Relaxed structures: R-3m RbErS2(10-14) on P3221 SiO2(10-10)

3 cells of RbErS2(10-14) on 4 of SiO2(10-10), with [12-3-1] along [1-210]; the film is strained by −0.1% and −1.7% in the plane and +0.5% along its normal. The learned potential PET-MAD placed the film on the substrate, for up to three pairs of terminations. DFT then relaxed up to 6 Å on each side of the interface, with the rest of the substrate held and the rest of the film rigid, and the same atoms of each slab alone.

The strained slab of R-3m RbErS2(10-14) alone (21 Er, 21 Rb and 42 S atoms), relaxed in r2SCAN+rVV10:
84
Lattice="-9.748 0 0 -4.874 -10.7655 0 0 0 32" pbc="T T F"
Rb -12.381 -7.705 6.795
Rb -4.256 -4.119 6.778
Rb -5.882 -0.527 6.764
S -14.021 -10.569 6.867
S -5.898 -6.981 6.867
S -7.523 -3.392 6.863
Er -6.65 -9.479 7.331
S -9.187 -8.457 7.312
Er -8.275 -5.89 7.331
S -10.812 -4.868 7.313
Er -9.899 -2.301 7.331
S -2.689 -1.28 7.312
S -6.72 -9.507 9.929
S -8.344 -5.918 9.929
S -9.969 -2.33 9.929
Rb -13.253 -10.255 10.042
Rb -5.129 -6.666 10.041
Rb -6.752 -3.077 10.037
Er -9.26 -8.488 10.052
Er -10.884 -4.899 10.052
Er -2.762 -1.311 10.052
S -11.736 -7.44 10.27
S -3.612 -3.852 10.27
S -5.237 -0.263 10.27
S -9.165 -8.428 12.79
S -10.789 -4.839 12.79
S -2.666 -1.251 12.79
Rb -6.005 -9.232 13.036
Er -11.691 -7.434 13.033
Rb -7.629 -5.643 13.036
Er -3.567 -3.845 13.033
Rb -9.254 -2.055 13.036
Er -5.192 -0.257 13.033
S -12.593 -10.034 13.281
S -4.469 -6.445 13.281
S -6.094 -2.857 13.281
S -11.617 -7.358 15.765
S -3.494 -3.77 15.765
S -5.119 -0.181 15.765
Er -12.519 -9.953 16.009
Rb -8.457 -8.162 16.012
Er -4.395 -6.364 16.009
Rb -10.082 -4.574 16.012
Er -6.02 -2.775 16.009
Rb -1.958 -0.985 16.012
S -5.297 -8.964 16.257
S -6.922 -5.375 16.257
S -8.547 -1.787 16.257
S -12.445 -9.877 18.741
S -4.322 -6.288 18.741
S -5.946 -2.7 18.741
Rb -9.285 -10.681 18.987
Er -5.223 -8.883 18.985
Rb -10.91 -7.092 18.987
Er -6.848 -5.294 18.985
Rb -2.786 -3.504 18.987
Er -8.473 -1.706 18.985
S -7.75 -7.894 19.233
S -9.375 -4.306 19.233
S -1.251 -0.717 19.233
S -5.171 -8.879 21.784
S -6.796 -5.291 21.784
S -8.421 -1.702 21.784
Rb -11.802 -9.661 22.02
Er -7.673 -7.842 22.008
Rb -3.679 -6.073 22.02
Er -9.298 -4.253 22.008
Rb -5.304 -2.484 22.02
Er -1.174 -0.665 22.008
S -8.612 -10.421 22.125
S -10.237 -6.832 22.125
S -2.114 -3.244 22.125
Er -8.686 -10.452 24.772
S -7.748 -7.873 24.781
Er -10.311 -6.864 24.772
S -9.373 -4.285 24.781
Er -2.188 -3.275 24.772
S -1.249 -0.696 24.781
S -11.088 -9.371 25.225
S -2.965 -5.783 25.225
S -4.589 -2.194 25.225
Rb -4.569 -8.63 25.288
Rb -6.194 -5.042 25.288
Rb -7.819 -1.454 25.288

The interface (21 Er, 120 O, 21 Rb, 42 S and 60 Si atoms), relaxed in r2SCAN+rVV10:
264
Lattice="-9.748 0 0 -4.874 -10.7655 0 0 0 56" pbc="T T F"
O -10.149 -6.26 6.976
O -5.275 -6.26 6.976
O -5.275 -0.878 6.976
O -0.401 -0.878 6.976
Si -9.779 -7.012 8.227
Si -4.905 -7.012 8.227
Si -9.779 -1.629 8.227
Si -4.905 -1.629 8.227
O -10.487 -8.347 8.769
O -5.613 -8.347 8.769
O -10.487 -2.964 8.769
O -5.613 -2.964 8.769
O -8.673 -6.57 9.323
O -3.799 -6.57 9.323
O -8.673 -1.187 9.323
O -3.799 -1.187 9.323
O -12.494 -9.588 9.913
O -7.62 -9.588 9.913
O -7.62 -4.205 9.913
O -2.746 -4.205 9.913
Si -11.027 -8.972 10.159
Si -6.153 -8.972 10.159
Si -11.027 -3.589 10.159
Si -6.153 -3.589 10.159
Si -8.588 -5.385 10.435
Si -3.714 -5.385 10.435
Si -8.588 -0.003 10.435
Si -3.714 -0.003 10.435
O -10.067 -10.167 10.665
O -5.193 -10.167 10.665
O -10.067 -4.784 10.665
O -5.193 -4.784 10.665
O -11.06 -7.793 11.261
O -6.186 -7.793 11.261
O -6.186 -2.411 11.261
O -1.312 -2.411 11.261
O -8.052 -6.005 11.818
O -3.178 -6.005 11.818
O -8.052 -0.623 11.818
O -3.178 -0.623 11.818
Si -12.003 -7.187 12.421
Si -7.129 -7.187 12.421
Si -7.129 -1.804 12.421
Si -2.255 -1.804 12.421
O -12.946 -8.37 12.986
O -8.072 -8.37 12.986
O -8.072 -2.987 12.986
O -3.198 -2.987 12.986
O -11.078 -6.573 13.586
O -6.204 -6.573 13.586
O -6.204 -1.19 13.586
O -1.33 -1.19 13.586
O -10.093 -9.575 14.155
O -5.219 -9.575 14.155
O -10.093 -4.193 14.155
O -5.219 -4.193 14.155
Si -13.49 -8.971 14.38
Si -8.616 -8.971 14.38
Si -8.616 -3.588 14.38
Si -3.742 -3.588 14.38
Si -11.053 -5.383 14.681
Si -6.179 -5.383 14.681
Si -6.179 0 14.681
Si -1.305 0 14.681
O -12.53 -10.161 14.906
O -7.656 -10.161 14.906
O -7.656 -4.779 14.906
O -2.782 -4.779 14.906
O -8.641 -7.781 15.475
O -3.767 -7.781 15.475
O -8.641 -2.398 15.475
O -3.767 -2.398 15.475
O -10.51 -5.987 16.073
O -5.636 -5.987 16.073
O -5.636 -0.604 16.073
O -0.762 -0.604 16.073
Si -9.575 -7.177 16.641
Si -4.701 -7.177 16.641
Si -9.575 -1.794 16.641
Si -4.701 -1.794 16.641
O -10.51 -8.367 17.209
O -5.636 -8.367 17.209
O -10.51 -2.984 17.209
O -5.636 -2.984 17.209
O -8.641 -6.573 17.807
O -3.767 -6.573 17.807
O -8.641 -1.19 17.807
O -3.767 -1.19 17.807
O -12.53 -9.575 18.376
O -7.656 -9.575 18.376
O -7.656 -4.193 18.376
O -2.782 -4.193 18.376
Si -11.053 -8.971 18.601
Si -6.179 -8.971 18.601
Si -11.053 -3.588 18.601
Si -6.179 -3.588 18.601
Si -8.616 -5.383 18.902
Si -3.742 -5.383 18.902
Si -8.616 0 18.902
Si -3.742 0 18.902
O -10.093 -10.161 19.127
O -5.219 -10.161 19.127
O -10.093 -4.779 19.127
O -5.219 -4.779 19.127
O -11.078 -7.781 19.696
O -6.204 -7.781 19.696
O -6.204 -2.398 19.696
O -1.33 -2.398 19.696
O -8.073 -5.987 20.294
O -3.199 -5.987 20.294
O -8.073 -0.604 20.294
O -3.199 -0.604 20.294
Si -12.012 -7.177 20.862
Si -7.138 -7.177 20.862
Si -7.138 -1.794 20.862
Si -2.264 -1.794 20.862
O -12.947 -8.367 21.43
O -8.073 -8.367 21.43
O -8.073 -2.984 21.43
O -3.199 -2.984 21.43
O -11.078 -6.573 22.028
O -6.204 -6.573 22.028
O -6.204 -1.19 22.028
O -1.33 -1.19 22.028
O -10.093 -9.575 22.597
O -5.219 -9.575 22.597
O -10.093 -4.193 22.597
O -5.219 -4.193 22.597
Si -13.49 -8.971 22.823
Si -8.616 -8.971 22.823
Si -8.616 -3.588 22.823
Si -3.742 -3.588 22.823
Si -11.07 -5.369 23.095
Si -6.184 -5.364 23.099
Si -6.171 -0.03 23.147
Si -1.292 -0.036 23.155
O -7.665 -4.786 23.335
O -2.798 -4.783 23.346
O -12.509 -10.136 23.39
O -7.629 -10.139 23.374
O -3.784 -7.743 23.833
O -8.712 -7.799 23.902
O -3.707 -2.329 23.877
O -8.619 -2.373 23.969
O -10.541 -5.95 24.48
O -5.55 -5.85 24.485
O -5.734 -0.797 24.513
O -0.824 -0.779 24.535
Si -9.553 -7.067 25.048
Si -4.625 -7.046 24.992
Si -4.594 -1.797 25.144
Si -9.484 -1.781 25.251
O -5.691 -8.092 25.609
O -10.523 -8.108 25.842
O -8.404 -6.316 25.872
O -4.952 -3.191 25.878
O -3.471 -6.58 25.988
O -9.79 -3.17 26.041
O -3.948 -0.837 26.276
O -9.02 -0.794 26.515
O -7.812 -9.316 26.598
Si -6.501 -8.464 26.939
O -11.279 -4.946 26.998
O -6.447 -4.812 27.031
O -12.589 -9.498 27.125
Si -11.24 -8.609 27.199
Si -7.666 -5.8 27.197
Si -2.774 -5.904 27.259
Si -8.707 -10.431 27.377
Si -10.063 -3.981 27.438
Si -5.163 -3.855 27.372
Si -13.877 -10.363 27.614
O -10.12 -9.647 27.833
O -5.433 -9.368 27.77
O -7.036 -7.194 27.833
O -3.958 -4.976 27.88
O -11.791 -7.244 28.001
O -8.855 -5.023 28.011
O -5.301 -2.784 28.488
O -10.363 -2.967 28.611
S -2.85 -0.432 29.068
S -8.944 -0.014 29.764
Rb -5.823 -0.754 30.06
Rb -4.128 -3.994 30.517
Er -9.743 -2.592 30.524
Er -6.68 -9.27 30.565
Rb -12.332 -7.755 30.64
S -5.761 -6.904 30.696
S -7.407 -3.458 30.809
Er -8.232 -5.898 30.925
S -9.151 -8.43 30.98
S -10.789 -5.006 31.061
S -6.642 -9.663 33.233
S -10.039 -2.274 33.326
Rb -13.139 -10.318 33.394
Er -9.159 -8.495 33.648
S -8.286 -5.949 33.6
Er -10.797 -4.895 33.682
Rb -5.095 -6.701 33.754
Rb -6.769 -3.09 33.795
Er -2.686 -1.326 33.895
S -5.144 -0.296 33.934
S -11.664 -7.478 33.967
S -3.562 -3.835 33.962
S -9.074 -8.436 36.446
S -10.699 -4.848 36.446
S -2.576 -1.259 36.446
Rb -5.914 -9.24 36.692
Er -11.6 -7.442 36.69
Rb -7.539 -5.651 36.692
Er -3.477 -3.853 36.69
Rb -9.164 -2.063 36.692
Er -5.102 -0.265 36.69
S -12.502 -10.042 36.937
S -4.379 -6.453 36.937
S -6.004 -2.865 36.937
S -11.527 -7.366 39.422
S -3.404 -3.778 39.422
S -5.028 -0.189 39.422
Er -12.428 -9.961 39.665
Rb -8.367 -8.17 39.668
Er -4.305 -6.372 39.665
Rb -9.991 -4.582 39.668
Er -5.93 -2.784 39.665
Rb -1.868 -0.993 39.668
S -5.207 -8.972 39.913
S -6.832 -5.384 39.913
S -8.456 -1.795 39.913
S -12.355 -9.885 42.397
S -4.231 -6.297 42.397
S -5.856 -2.708 42.397
Rb -9.195 -10.689 42.643
Er -5.133 -8.891 42.641
Rb -10.819 -7.1 42.643
Er -6.758 -5.303 42.641
Rb -2.696 -3.512 42.643
Er -8.382 -1.714 42.641
S -7.66 -7.902 42.889
S -9.284 -4.314 42.889
S -1.161 -0.725 42.889
S -5.081 -8.887 45.44
S -6.706 -5.299 45.44
S -8.331 -1.71 45.44
Rb -11.712 -9.67 45.676
Er -7.583 -7.85 45.664
Rb -3.589 -6.081 45.676
Er -9.207 -4.261 45.664
Rb -5.213 -2.493 45.676
Er -1.084 -0.673 45.664
S -8.522 -10.429 45.781
S -10.147 -6.841 45.781
S -2.023 -3.252 45.781
Er -8.596 -10.461 48.428
S -7.658 -7.882 48.437
Er -10.221 -6.872 48.428
S -9.283 -4.293 48.437
Er -2.097 -3.284 48.428
S -1.159 -0.705 48.437
S -10.998 -9.38 48.881
Rb -4.479 -8.639 48.944
S -2.874 -5.791 48.881
Rb -6.104 -5.05 48.944
S -4.499 -2.203 48.881
Rb -7.729 -1.462 48.944
